Relaxed point defects in BaMoO4 (I41/a)

Each is one defect in a periodic cell, named by the atoms that it adds and removes. Nearby atoms may have rearranged, and its site needn't be the most stable one. Unless it was free, the lattice is the bulk crystal's, which may come from another functional.

One interstitial Cl atom (Ba28ClMo28O112, atomic moments summing to 0.8 μB), relaxed in r2SCAN:
169
Lattice="0 -5.6163 -12.7584 -2.8082 14.0408 -6.3792 14.0408 -2.8082 6.3792" pbc="T T T"
O 0.602 5.683 -16.59
O -0.71 8.32 -16.597
O 3.465 5.684 -15.355
Mo 2.78 6.996 -14.381
Ba -0.002 -1.414 -14.344
Mo 2.813 1.407 -14.332
Ba -0.042 4.236 -14.344
Ba 5.609 4.214 -14.349
O 1.509 0.719 -13.354
O 1.487 6.329 -13.376
O 7.087 6.391 -13.445
O -1.446 7.587 -13.435
O 4.074 7.717 -13.412
O 4.117 2.086 -13.339
O 4.103 -0.739 -12.158
O 1.445 3.543 -12.151
O 9.644 4.802 -12.187
O 4.006 4.932 -12.227
O 1.497 9.146 -12.166
O -1.502 10.468 -12.172
O 1.494 -2.089 -12.144
O -1.511 4.866 -12.131
O 6.812 4.024 -11.851
Mo 2.801 -1.411 -11.161
Ba -0.01 1.419 -11.164
Mo 2.767 4.224 -11.189
Ba -0.013 7.007 -11.175
Ba 5.532 7.044 -11.223
Ba -0.032 -4.186 -11.143
Mo 8.401 -1.53 -11.118
Ba 5.577 1.38 -11.138
Mo 8.304 4.554 -11.082
Cl 8.633 2.01 -10.95
O 7.943 6.133 -10.417
O 9.099 -2.887 -10.22
O 3.48 -2.719 -10.182
O 2.129 -0.098 -10.182
O 3.482 2.923 -10.221
O 2.116 5.522 -10.174
O -2.129 8.52 -10.166
O 3.47 8.52 -10.176
O 7.63 -0.42 -9.989
O 8.873 3.803 -9.45
O 11.788 2.933 -9.065
O 4.875 -5.781 -9.013
O 0.712 -2.658 -8.988
O 11.93 -2.707 -8.974
O 4.888 -0.165 -8.99
O 10.592 -0.109 -8.985
O 0.7 2.951 -8.989
O -0.697 5.543 -8.955
O 4.998 5.464 -9.036
O 0.765 8.538 -9.048
O 6.261 8.524 -8.972
O -0.677 11.111 -9.006
O 6.251 -2.81 -8.92
O 6.201 2.802 -8.881
O 10.613 5.672 -8.845
Mo 0.05 9.81 -8.051
Ba 2.789 -4.239 -7.993
Ba 8.439 -4.242 -7.964
Mo 0.013 -1.376 -7.988
Mo 5.603 -1.446 -7.994
Mo 11.244 -1.411 -7.981
Ba 2.811 1.42 -7.989
Mo -0.003 4.232 -7.989
Mo 5.594 4.181 -7.966
Mo 11.203 4.223 -7.995
Ba 2.847 6.99 -7.988
Mo 5.603 9.827 -7.976
Ba 8.431 1.365 -7.925
Ba 8.422 7.097 -7.938
O -1.215 9.065 -7.065
O 12.527 -6.366 -6.975
O 4.305 -2.092 -6.981
O 9.918 -2.079 -7.013
O 1.313 -0.708 -6.99
O 6.885 -0.742 -6.99
O 12.534 -0.721 -6.984
O 4.25 3.591 -6.976
O 1.284 4.908 -6.98
O 6.92 4.876 -7.02
O 4.309 9.146 -6.976
O 1.32 10.492 -7.026
O 9.996 3.522 -6.909
O 6.914 -3.557 -5.762
O 12.518 -3.497 -5.805
O 4.276 0.756 -5.755
O 1.303 2.088 -5.784
O 6.888 2.076 -5.78
O 4.33 6.343 -5.775
O 9.938 6.314 -5.778
O -1.302 6.373 -5.767
O 1.358 7.642 -5.775
O -1.314 11.957 -5.832
O 9.952 -4.911 -5.728
O 9.919 0.709 -5.748
O 6.924 7.711 -5.746
Mo 5.597 -4.22 -4.785
Mo 11.242 -4.162 -4.771
Ba 2.804 -1.409 -4.8
Ba 8.402 -1.416 -4.792
Mo 0.008 1.402 -4.792
Mo 5.596 1.404 -4.772
Mo 11.221 1.401 -4.763
Ba 2.816 4.203 -4.771
Ba 8.402 4.18 -4.817
Mo 0.052 6.966 -4.792
Mo 5.613 7.028 -4.771
Mo 11.234 7.003 -4.794
Ba 2.792 9.815 -4.787
Ba 8.433 9.853 -4.796
Mo -0.028 12.631 -4.817
O 4.925 -2.909 -3.799
O 10.545 -2.842 -3.819
O 0.684 0.087 -3.817
O 6.274 0.089 -3.803
O 11.909 0.114 -3.763
O -0.663 2.693 -3.786
O 4.943 2.71 -3.771
O 10.542 2.707 -3.781
O 0.688 5.636 -3.818
O 6.285 5.724 -3.784
O -0.566 8.271 -3.768
O 4.924 8.321 -3.778
O 10.547 8.316 -3.825
O 6.29 11.318 -3.791
O 11.988 -5.361 -3.715
O 9.026 5.637 -2.668
O 7.736 -2.908 -2.584
O 13.378 -2.858 -2.567
O 3.471 0.088 -2.578
O 9.09 0.094 -2.591
O 2.122 2.694 -2.58
O 7.728 2.682 -2.59
O 3.492 5.729 -2.572
O 2.132 8.326 -2.556
O 7.805 8.364 -2.591
Mo 8.473 6.998 -1.68
Ba 5.622 -1.405 -1.599
Ba 11.218 -1.397 -1.592
Mo 2.802 1.395 -1.588
Mo 8.418 1.392 -1.595
Ba 5.638 4.225 -1.585
Ba 11.182 4.217 -1.597
Ba 11.228 9.821 -1.632
O 9.902 7.549 -0.807
O 12.767 -4.876 -0.607
O 9.734 -3.548 -0.623
O 1.5 0.724 -0.59
O 7.128 0.7 -0.6
O 12.744 0.723 -0.626
O 4.113 2.075 -0.613
O 9.73 2.073 -0.617
O 7.174 6.434 -0.61
O 7.115 -2.103 0.607
O 12.737 -2.067 0.602
O 4.107 -0.752 0.595
O 9.714 -0.733 0.621
O 7.123 3.475 0.573
O 9.694 4.879 0.719
Ba 11.487 6.893 1.514
Mo 8.411 -1.421 1.603
Ba 5.604 1.373 1.591
Ba 11.265 1.388 1.575
O 7.716 -0.143 2.607
O 11.922 -2.695 3.77
O 10.594 -0.064 3.767
Mo 11.238 -1.386 4.748

One interstitial Li atom (Ba10LiMo10O40, charge -1, atomic moments summing to 1.8 μB), loosely relaxed in r2SCAN:
61
Lattice="8.4245 2.8082 -6.3792 -2.8082 8.4245 -6.3792 8.4245 2.8082 6.3792" pbc="T T T"
Li 5.436 9.761 -10.572
O 7.712 11.175 -10.222
O 6.234 8.528 -8.994
Ba 8.384 7.061 -8.062
Mo 5.614 9.808 -7.872
O 6.938 4.897 -7.035
O 4.233 9.12 -6.965
O 9.968 9.076 -7.003
O 6.996 10.512 -6.981
O 4.313 6.318 -5.8
O 9.906 6.359 -5.843
O 1.294 7.682 -5.807
O 6.878 7.727 -5.824
O 9.886 11.869 -5.799
O 12.706 13.354 -5.607
Mo 11.232 7.003 -4.855
Ba 2.786 4.212 -4.81
Ba 8.449 4.324 -4.821
Mo -0.037 7.001 -4.804
Mo 5.592 7.037 -4.815
Ba 2.751 9.774 -4.812
Ba 8.449 9.818 -4.815
Mo 11.197 12.646 -4.835
O 4.854 2.75 -3.864
O 0.679 5.647 -3.86
O 11.875 5.691 -3.855
O 10.591 8.326 -3.868
O 12.027 11.337 -3.879
O 6.313 5.758 -3.824
O 4.907 8.323 -3.812
O 6.316 11.285 -3.807
O 7.791 2.64 -2.647
O 2.07 2.687 -2.614
O 3.525 5.702 -2.613
O 9.129 5.729 -2.615
O 13.313 8.248 -2.588
O 2.12 8.281 -2.598
O 7.733 8.331 -2.595
O 9.121 11.344 -2.635
Ba 5.654 4.126 -1.699
Mo 2.796 1.395 -1.641
Ba 11.232 4.158 -1.616
Mo 2.82 6.987 -1.616
Mo 8.42 7.015 -1.621
Mo 14.049 6.973 -1.598
Ba 11.238 9.871 -1.645
Ba 5.602 9.807 -1.538
O 1.514 0.689 -0.641
O 4.079 2.098 -0.644
O 7.116 6.308 -0.648
O 12.789 6.263 -0.576
O 4.12 7.674 -0.625
O 9.715 7.712 -0.637
O 7.166 3.454 0.55
O 4.141 4.819 0.533
O 9.716 4.884 0.597
O 6.87 9.13 0.813
Mo 8.439 4.148 1.571
Ba 5.607 6.838 1.567
O 7.709 5.414 2.573
O 6.294 2.856 3.787

One interstitial Li atom (Ba28LiMo28O112, charge +1), relaxed in r2SCAN:
169
Lattice="0 -5.6163 -12.7584 -2.8082 14.0408 -6.3792 14.0408 -2.8082 6.3792" pbc="T T T"
O 0.658 5.711 -16.574
O -0.673 8.328 -16.56
O 3.48 5.718 -15.349
Mo 2.811 7.025 -14.36
Ba 0.022 4.216 -14.341
O 1.502 0.726 -13.387
O 4.1 2.085 -13.396
O 1.511 6.347 -13.367
O -1.523 7.715 -13.38
O 4.119 7.695 -13.374
O 7.126 6.304 -13.343
O 1.491 -2.09 -12.159
O 4.103 -0.754 -12.178
O 7.179 3.404 -12.172
O -1.512 4.896 -12.167
O 9.698 4.909 -12.169
O 1.509 9.151 -12.162
O 1.494 3.548 -12.15
O 4.114 4.873 -12.135
O -1.524 10.51 -12.149
Li 8.39 1.433 -11.751
Ba 0.005 -4.207 -11.171
Mo 2.8 -1.421 -11.177
Ba -0.01 1.398 -11.175
Mo 2.781 4.239 -11.155
Mo 8.436 4.179 -11.185
Ba -0.014 7.033 -11.179
Ba 5.61 7.032 -11.166
Ba 5.371 1.415 -11.14
O 7.728 0.071 -10.361
O 9.141 2.765 -10.336
O 3.48 -2.714 -10.182
O 9.104 -2.609 -10.162
O 2.153 -0.095 -10.198
O 7.725 5.419 -10.158
O 2.108 5.554 -10.186
O -2.136 8.524 -10.179
O 3.493 8.53 -10.186
O 3.424 2.941 -10.134
O 4.94 -5.714 -8.97
O 0.678 -2.711 -8.974
O 6.312 -2.666 -9.003
O 11.908 -2.707 -8.975
O 4.926 -0.094 -8.957
O 10.549 -0.098 -9.001
O 0.658 2.908 -8.967
O 6.301 2.9 -9.008
O 11.925 2.904 -8.968
O -0.682 5.52 -8.972
O 4.934 5.505 -8.982
O 10.53 5.475 -9.01
O 0.694 8.533 -8.991
O 6.296 8.522 -8.97
O -0.678 11.135 -8.985
Mo 11.222 -7.039 -7.968
Ba 2.805 -4.21 -7.975
Ba 8.421 -4.206 -7.98
Mo -0.005 -1.411 -7.982
Mo 5.614 -1.4 -7.98
Mo 11.228 -1.397 -7.998
Ba 2.772 1.4 -7.955
Ba 8.424 1.398 -7.989
Mo -0.009 4.216 -7.979
Mo 5.62 4.198 -8.005
Mo 11.231 4.206 -7.992
Ba 2.82 7.023 -7.98
Ba 8.421 7.016 -7.981
Mo 0.013 9.833 -8.006
Mo 5.618 9.829 -7.987
O 12.528 -6.359 -6.989
O 4.324 -2.097 -6.991
O 9.928 -2.072 -7.006
O 1.298 -0.735 -6.993
O 6.926 -0.72 -7.006
O 12.526 -0.718 -7.005
O 4.324 3.518 -7.011
O 9.921 3.522 -7.017
O 1.298 4.89 -6.994
O 6.918 4.878 -7.012
O -1.289 9.142 -7.02
O 4.317 9.154 -6.993
O 1.305 10.508 -7.005
O 9.925 -4.896 -5.787
O 6.919 -3.529 -5.789
O 12.531 -3.545 -5.781
O 4.312 0.718 -5.782
O 9.925 0.731 -5.789
O 1.296 2.084 -5.771
O 6.917 2.072 -5.795
O -1.306 6.35 -5.759
O 4.332 6.333 -5.773
O 9.925 6.332 -5.782
O 1.314 7.677 -5.778
O 6.923 7.698 -5.78
O -1.299 11.98 -5.794
Mo 5.62 -4.21 -4.796
Mo 11.228 -4.224 -4.793
Ba 2.81 -1.404 -4.794
Ba 8.431 -1.401 -4.791
Mo -0.006 1.4 -4.786
Mo 5.618 1.398 -4.799
Mo 11.229 1.406 -4.799
Ba 2.821 4.196 -4.805
Ba 8.415 4.187 -4.815
Mo 0.026 6.989 -4.782
Mo 5.626 7.023 -4.784
Mo 11.218 7.016 -4.785
Ba 2.811 9.834 -4.802
Ba 8.421 9.849 -4.812
Mo 0.006 12.65 -4.797
O 11.901 -5.535 -3.809
O 4.94 -2.91 -3.805
O 10.554 -2.92 -3.804
O 0.67 0.093 -3.799
O 6.3 0.101 -3.809
O 11.905 0.101 -3.812
O -0.693 2.695 -3.795
O 4.947 2.703 -3.807
O 10.552 2.707 -3.807
O 0.698 5.676 -3.809
O 6.318 5.734 -3.778
O -0.624 8.288 -3.766
O 4.939 8.326 -3.804
O 10.523 8.302 -3.778
O 6.288 11.338 -3.798
O 7.748 -2.911 -2.598
O 13.367 -2.917 -2.597
O 3.486 0.1 -2.595
O 9.109 0.119 -2.582
O 2.132 2.703 -2.595
O 7.749 2.719 -2.585
O 3.489 5.71 -2.607
O 9.121 5.714 -2.639
O 2.127 8.314 -2.613
O 7.724 8.316 -2.641
Mo 8.425 7.017 -1.682
Ba 5.627 -1.399 -1.61
Ba 11.235 -1.403 -1.607
Mo 2.808 1.401 -1.606
Mo 8.428 1.418 -1.594
Ba -0.009 4.196 -1.604
Ba 5.605 4.2 -1.615
Ba 11.249 4.194 -1.608
Mo 2.8 7.011 -1.627
Ba 5.599 9.837 -1.604
Ba 11.244 9.835 -1.612
O 12.733 -4.899 -0.616
O 9.727 -3.529 -0.62
O 1.505 0.723 -0.615
O 7.124 0.739 -0.611
O 12.726 0.739 -0.607
O 4.111 2.08 -0.617
O 9.719 2.109 -0.591
O 7.193 6.367 -0.57
O 9.656 7.671 -0.571
O 7.121 -2.072 0.601
O 12.738 -2.081 0.596
O 4.123 -0.721 0.6
O 9.729 -0.727 0.599
O 7.144 3.529 0.586
O 9.689 4.984 0.568
Mo 8.424 -1.398 1.59
Ba 5.61 1.398 1.588
Ba 11.229 1.389 1.597
Mo 8.416 4.254 1.56
Ba 11.46 6.997 1.61
O 7.752 -0.086 2.573
O 11.902 -2.724 3.8
O 10.539 -0.123 3.803

One interstitial B atom (BBa10Mo10O40, charge +3), loosely relaxed in r2SCAN:
61
Lattice="8.4245 2.8082 -6.3792 -2.8082 8.4245 -6.3792 8.4245 2.8082 6.3792" pbc="T T T"
O 7.702 11.139 -10.137
O 6.28 8.462 -9.026
Ba 8.325 6.924 -8.081
Mo 5.598 9.797 -8.079
O 6.647 4.953 -7.135
O 4.288 9.14 -7.105
O 6.9 10.406 -7.046
O 9.894 8.908 -6.703
O 4.34 6.455 -5.856
O 10.018 11.733 -5.897
O 12.523 13.337 -5.812
O 7.119 7.543 -5.735
O 1.329 7.729 -5.696
O 10.399 6.773 -5.634
B 10.259 8.149 -5.612
Mo 11.214 12.597 -4.87
Ba 2.826 4.322 -4.754
Ba 8.411 4.281 -4.775
Mo 5.684 7 -4.837
Ba 2.97 9.694 -4.845
Mo 0.009 7.054 -4.732
Ba 8.072 10.034 -4.701
O 10.686 8.67 -4.405
Mo 11.876 6.992 -4.316
O 4.836 2.616 -3.889
O 5.127 8.368 -3.855
O 11.966 5.364 -3.784
O 6.187 5.636 -3.83
O 11.949 11.394 -3.808
O 0.658 5.74 -3.733
O 12.686 7.881 -2.788
O 7.78 2.724 -2.659
O 9.232 5.857 -2.682
O 2.145 2.871 -2.564
O 8.911 11.377 -2.557
O 2.039 8.257 -2.501
O 7.87 8.41 -2.548
O 3.404 5.793 -2.415
Ba 5.672 4.122 -1.667
Mo 2.763 1.528 -1.587
Mo 13.849 6.876 -1.607
Mo 8.495 7.06 -1.597
Ba 5.693 9.892 -1.552
Ba 11.054 9.979 -1.638
Ba 11.058 4.13 -1.492
Mo 2.733 7.065 -1.46
O 1.409 0.988 -0.577
O 4.144 2.07 -0.634
O 7.19 6.326 -0.647
O 4.1 7.722 -0.614
O 9.821 7.701 -0.617
O 12.736 6.151 -0.493
O 7.212 3.453 0.492
O 7.178 9.201 0.584
O 9.695 4.942 0.742
O 4.708 4.488 0.953
Ba 5.674 7.198 1.51
Mo 8.298 4.276 1.599
O 7.416 5.492 2.567
O 8.902 3.031 2.693
O 6.177 2.79 3.875

One interstitial B atom (BBa10Mo10O40, charge +1), loosely relaxed in r2SCAN:
61
Lattice="8.4245 2.8082 -6.3792 -2.8082 8.4245 -6.3792 8.4245 2.8082 6.3792" pbc="T T T"
O 7.728 11.177 -10.209
O 6.343 8.535 -8.931
Ba 8.317 6.911 -7.953
Mo 5.616 9.8 -7.93
O 9.809 9.075 -7.146
O 6.937 4.7 -6.957
O 6.907 10.535 -6.958
O 4.34 9.085 -6.931
B 11.594 11.913 -6.334
O 10.237 11.81 -6.015
O 9.903 6.292 -5.774
O 1.318 7.68 -5.78
O 4.361 6.315 -5.719
O 6.919 7.735 -5.747
O 12.332 12.905 -5.745
Ba 8.327 4.061 -4.769
Ba 2.791 4.235 -4.797
Mo 0.017 7.04 -4.761
Mo 11.217 7.033 -4.844
Ba 2.825 9.83 -4.815
Ba 8.468 9.877 -4.827
Mo 5.636 7.051 -4.738
Mo 10.94 12.457 -4.183
O 11.976 5.79 -3.839
O 10.512 8.287 -3.816
O 6.376 11.353 -3.783
O 4.866 2.886 -3.729
O 0.7 5.754 -3.74
O 6.357 5.776 -3.75
O 4.927 8.336 -3.736
O 11.98 11.141 -3.578
O 1.935 8.218 -2.75
O 9.447 11.697 -2.745
O 9.015 5.685 -2.61
O 3.548 5.8 -2.622
O 13.493 8.297 -2.583
O 7.806 8.412 -2.629
O 7.704 2.658 -2.536
O 2.149 2.838 -2.516
Ba 11.159 4.269 -1.656
Mo 2.639 6.987 -1.736
Mo 8.387 7.042 -1.657
Mo 2.908 1.542 -1.601
Ba 5.668 4.272 -1.559
Mo 14.037 6.928 -1.603
Ba 5.753 9.89 -1.634
Ba 11.283 9.687 -1.529
O 1.671 0.663 -0.707
O 12.658 6.356 -0.664
O 7.034 6.465 -0.668
O 3.805 8.056 -0.663
O 9.697 7.63 -0.636
O 4.102 2.254 -0.515
O 4.005 5.052 0.519
O 7.171 3.532 0.602
O 9.796 4.874 0.6
O 7.14 9.163 0.637
Mo 8.484 4.203 1.577
Ba 5.638 7.057 1.636
O 7.796 5.513 2.541
O 6.266 2.765 3.835

One interstitial B atom (BBa10Mo10O40, charge -1), loosely relaxed in r2SCAN:
61
Lattice="8.4245 2.8082 -6.3792 -2.8082 8.4245 -6.3792 8.4245 2.8082 6.3792" pbc="T T T"
O 7.78 11.12 -10.191
O 6.301 8.563 -8.925
Ba 8.546 7.103 -7.883
Mo 5.571 9.84 -7.931
O 6.919 4.908 -6.974
O 4.265 9.174 -6.944
O 6.862 10.542 -6.947
O 10.186 8.923 -6.743
O 4.264 6.313 -5.856
O 6.804 7.775 -5.906
O 12.515 13.176 -5.896
O 1.272 7.659 -5.845
B 11.316 8.797 -5.749
O 9.885 11.927 -5.643
O 9.483 6.319 -5.452
Mo 5.565 7.032 -4.887
Ba 8.301 4.052 -4.798
Ba 2.827 4.198 -4.822
Mo -0.032 7.007 -4.84
Ba 8.356 9.838 -4.825
Mo 11.251 12.634 -4.778
Ba 2.691 9.912 -4.732
Mo 10.726 6.808 -4.281
O 10.803 8.859 -4.342
O 5.061 2.817 -3.875
O 0.639 5.682 -3.887
O 6.332 5.784 -3.896
O 4.894 8.334 -3.887
O 6.259 11.318 -3.755
O 12.03 11.487 -3.687
O 11.998 5.797 -3.519
O 9.42 5.675 -2.868
O 3.589 5.738 -2.754
O 9.109 11.379 -2.667
O 7.879 8.505 -2.593
O 2.183 2.755 -2.547
O 7.715 2.755 -2.496
O 13.366 8.361 -2.527
O 2.199 8.534 -2.415
Mo 8.67 7.056 -1.883
Mo 2.869 7.018 -1.754
Ba 5.583 9.686 -1.656
Ba 11.213 9.864 -1.707
Mo 2.817 1.39 -1.61
Mo 14.06 7.023 -1.591
Ba 11.261 4.161 -1.531
Ba 5.499 4.294 -1.542
O 7.329 6.252 -1.027
O 9.903 7.622 -0.758
O 1.507 0.698 -0.632
O 4.149 2.007 -0.634
O 12.822 6.271 -0.57
O 3.771 7.043 0.052
O 7.039 9.143 0.599
O 7.031 3.662 0.697
O 3.549 4.689 0.651
O 9.716 4.862 0.665
Mo 8.408 4.225 1.665
Ba 5.722 6.994 1.716
O 7.827 5.562 2.668
O 6.395 2.982 3.77

One interstitial B atom (BBa10Mo10O40, atomic moments summing to 0.9 μB), loosely relaxed in r2SCAN:
61
Lattice="8.4245 2.8082 -6.3792 -2.8082 8.4245 -6.3792 8.4245 2.8082 6.3792" pbc="T T T"
O 7.7 11.18 -10.209
O 6.319 8.545 -8.931
Ba 8.324 6.934 -7.958
Mo 5.588 9.803 -7.921
O 9.704 9.061 -7.12
O 6.929 4.745 -6.939
O 4.314 9.079 -6.927
O 6.867 10.542 -6.943
B 11.603 11.935 -6.385
O 10.255 11.825 -6.011
O 9.904 6.252 -5.762
O 1.314 7.676 -5.778
O 6.932 7.725 -5.77
O 4.375 6.315 -5.738
O 12.312 12.927 -5.743
Ba 8.491 9.886 -4.852
Ba 8.311 4.031 -4.769
Ba 2.801 4.252 -4.782
Mo 5.658 7.04 -4.752
Mo 11.208 7.012 -4.831
Mo 0.024 7.047 -4.74
Ba 2.813 9.78 -4.745
Mo 10.934 12.468 -4.179
O 6.398 5.772 -3.765
O 11.981 5.783 -3.819
O 10.506 8.268 -3.804
O 4.991 8.359 -3.779
O 6.381 11.367 -3.785
O 4.841 2.891 -3.716
O 0.696 5.747 -3.735
O 11.961 11.121 -3.592
O 3.616 5.783 -2.679
O 1.951 8.299 -2.7
O 9.448 11.697 -2.716
O 9.054 5.673 -2.616
O 13.494 8.336 -2.582
O 7.827 8.394 -2.638
O 7.669 2.658 -2.526
O 2.145 2.825 -2.5
Ba 11.23 4.208 -1.653
Mo 2.611 6.888 -1.733
Mo 8.413 7.023 -1.667
Mo 2.899 1.53 -1.574
Ba 5.628 4.289 -1.563
Mo 14.044 6.967 -1.602
Ba 5.749 9.854 -1.648
Ba 11.275 9.694 -1.528
O 1.659 0.638 -0.688
O 7.06 6.448 -0.675
O 12.664 6.371 -0.678
O 3.82 8.128 -0.73
O 9.711 7.63 -0.64
O 4.094 2.243 -0.485
O 4.003 5.028 0.541
O 7.162 3.523 0.604
O 9.787 4.876 0.588
O 7.148 9.16 0.655
Mo 8.476 4.206 1.568
Ba 5.602 7.082 1.599
O 7.79 5.528 2.521
O 6.306 2.835 3.824

One interstitial B atom (BBa10Mo10O40, charge +2, atomic moments summing to 0.9 μB), loosely relaxed in r2SCAN:
61
Lattice="8.4245 2.8082 -6.3792 -2.8082 8.4245 -6.3792 8.4245 2.8082 6.3792" pbc="T T T"
O 7.74 11.201 -10.233
O 6.351 8.539 -8.934
Ba 8.284 6.902 -7.96
Mo 5.606 9.814 -7.955
O 9.812 9.06 -7.178
O 6.953 4.633 -6.955
O 6.9 10.538 -6.984
O 4.352 9.107 -6.925
B 11.611 11.82 -6.283
O 10.283 11.683 -5.858
O 9.903 6.368 -5.763
O 1.305 7.682 -5.807
O 6.891 7.672 -5.75
O 4.327 6.289 -5.706
O 12.313 12.816 -5.683
Ba 8.376 9.758 -4.863
Ba 8.386 4.149 -4.761
Ba 2.742 4.262 -4.817
Mo 0.003 7.05 -4.784
Mo 11.226 7.091 -4.834
Ba 2.808 9.829 -4.83
Mo 5.604 7.019 -4.725
Mo 10.931 12.487 -4.123
O 0.669 5.754 -3.768
O 11.958 5.82 -3.846
O 10.554 8.382 -3.822
O 6.403 11.369 -3.772
O 4.908 2.902 -3.701
O 6.33 5.751 -3.736
O 4.914 8.322 -3.733
O 12.066 11.372 -3.376
O 9.402 11.692 -2.943
O 1.925 8.196 -2.772
O 7.716 2.695 -2.558
O 9.021 5.718 -2.593
O 3.529 5.777 -2.644
O 13.495 8.27 -2.554
O 7.786 8.413 -2.611
O 2.14 2.87 -2.532
Mo 2.632 6.971 -1.769
Mo 2.908 1.538 -1.702
Ba 11.135 4.268 -1.67
Mo 14.031 6.889 -1.584
Mo 8.386 7.062 -1.63
Ba 5.736 9.899 -1.645
Ba 5.71 4.308 -1.526
Ba 11.311 9.685 -1.5
O 1.693 0.698 -0.772
O 3.806 8.03 -0.676
O 4.135 2.187 -0.639
O 12.669 6.301 -0.621
O 7.052 6.475 -0.624
O 9.703 7.666 -0.629
O 4.033 5.06 0.512
O 7.184 3.516 0.612
O 9.802 4.88 0.593
O 7.111 9.193 0.618
Mo 8.496 4.2 1.575
Ba 5.673 7.057 1.665
O 7.802 5.51 2.534
O 6.234 2.716 3.85

One interstitial P atom (Ba10Mo10O40P, charge -3), loosely relaxed in r2SCAN:
61
Lattice="8.4245 2.8082 -6.3792 -2.8082 8.4245 -6.3792 8.4245 2.8082 6.3792" pbc="T T T"
O 7.832 11.016 -10.265
O 3.693 9.127 -9.613
O 6.355 8.649 -9.008
Ba 8.648 7.241 -8.054
Mo 5.452 9.862 -8.054
O 9.368 9.742 -7.349
O 6.934 4.92 -6.955
O 4.254 9.11 -6.964
O 6.664 10.483 -6.926
O 4.335 6.28 -5.885
O 7.017 7.615 -5.891
O 1.341 7.732 -5.918
O 9.933 6.353 -5.764
O 12.443 13.342 -5.786
P 11.334 10.236 -5.271
Mo 0.025 6.983 -4.993
Ba 2.917 3.963 -4.859
Mo 5.657 6.999 -4.947
Ba 8.384 4.16 -4.782
Ba 2.81 9.826 -4.816
Ba 8.319 9.866 -4.828
Mo 11.215 12.679 -4.656
Mo 11.23 6.782 -4.616
O 0.673 5.607 -4.105
O 5.005 8.362 -4.041
O 11.802 5.303 -3.817
O 6.244 5.748 -3.843
O 6.229 11.265 -3.791
O 5.034 2.906 -3.673
O 10.546 7.858 -3.408
O 2.063 2.559 -2.644
O 9.166 5.608 -2.606
O 7.747 8.239 -2.638
O 13.486 8.464 -2.614
O 9.076 11.256 -2.55
O 7.778 2.951 -2.469
O 2.633 8.586 -2.316
O 2.863 5.391 -2.082
Ba 11.283 9.849 -1.762
Mo 8.548 6.98 -1.668
Mo 14.102 7.111 -1.66
Ba 5.386 9.633 -1.652
Mo 2.771 1.336 -1.587
Ba 11.308 3.932 -1.52
Ba 5.437 4.434 -1.526
Mo 2.779 7.059 -1.341
O 4.628 7.131 -1.073
O 12.719 6.415 -0.825
O 1.48 0.666 -0.576
O 4.047 2.093 -0.622
O 7.323 6.288 -0.61
O 9.793 7.7 -0.632
O 7.101 9.189 0.407
O 9.638 4.82 0.586
O 7.003 3.589 0.676
O 12.365 4.154 0.918
O 4.231 4.616 0.958
Ba 5.836 7.047 1.542
Mo 8.371 4.179 1.631
O 7.811 5.511 2.655
O 6.363 3.046 3.673

One interstitial P atom (Ba10Mo10O40P, charge -1), loosely relaxed in r2SCAN:
61
Lattice="8.4245 2.8082 -6.3792 -2.8082 8.4245 -6.3792 8.4245 2.8082 6.3792" pbc="T T T"
O 7.704 11.14 -10.126
O 6.253 8.532 -8.968
Ba 8.381 7.004 -7.98
Mo 5.642 9.851 -7.957
O 9.903 9.123 -7.077
O 6.997 10.492 -7.027
O 6.945 4.868 -6.933
O 4.382 9.155 -6.928
O 4.302 6.248 -5.797
O 9.876 11.93 -5.78
O 9.885 6.408 -5.679
O 6.871 7.649 -5.705
O 1.351 7.746 -5.677
O 12.517 13.257 -5.75
Ba 2.707 4.174 -4.797
Ba 8.446 4.194 -4.755
Mo 5.584 6.887 -4.751
Ba 8.496 9.671 -4.786
Mo 11.163 12.636 -4.794
Mo 11.262 7.003 -4.74
Mo 0.044 7.057 -4.711
Ba 3.006 9.883 -4.734
O 6.11 10.41 -3.987
O 4.865 2.722 -3.843
O 6.286 5.547 -3.832
O 11.984 5.677 -3.814
O 11.817 11.363 -3.754
O 0.77 5.839 -3.661
O 4.84 8.044 -3.656
O 10.704 8.354 -3.743
O 3.482 5.694 -2.652
O 9.223 5.783 -2.667
O 2.119 8.331 -2.64
O 13.452 8.264 -2.577
O 9.071 11.284 -2.591
O 7.726 2.726 -2.544
O 7.776 8.164 -2.514
O 2.249 2.901 -2.357
Mo 2.775 6.994 -1.688
Mo 2.779 1.372 -1.589
Ba 5.491 4.156 -1.635
Ba 11.27 4.207 -1.62
Mo 8.529 6.928 -1.501
Mo 14.057 6.976 -1.519
Ba 5.686 9.642 -1.501
Ba 11.229 9.906 -1.534
O 4.181 1.915 -0.645
O 7.102 6.271 -0.587
O 4.04 7.653 -0.634
O 9.75 7.884 -0.622
O 1.585 0.703 -0.464
O 12.736 6.325 -0.536
O 9.541 5.357 0.001
O 7.014 3.638 0.51
O 4.094 4.852 0.586
O 7.195 9.099 0.697
Mo 8.193 4.801 1.155
Ba 5.432 7.109 1.602
O 7.824 6.168 2.232
P 9.109 3.524 2.765
O 6.294 2.819 3.941
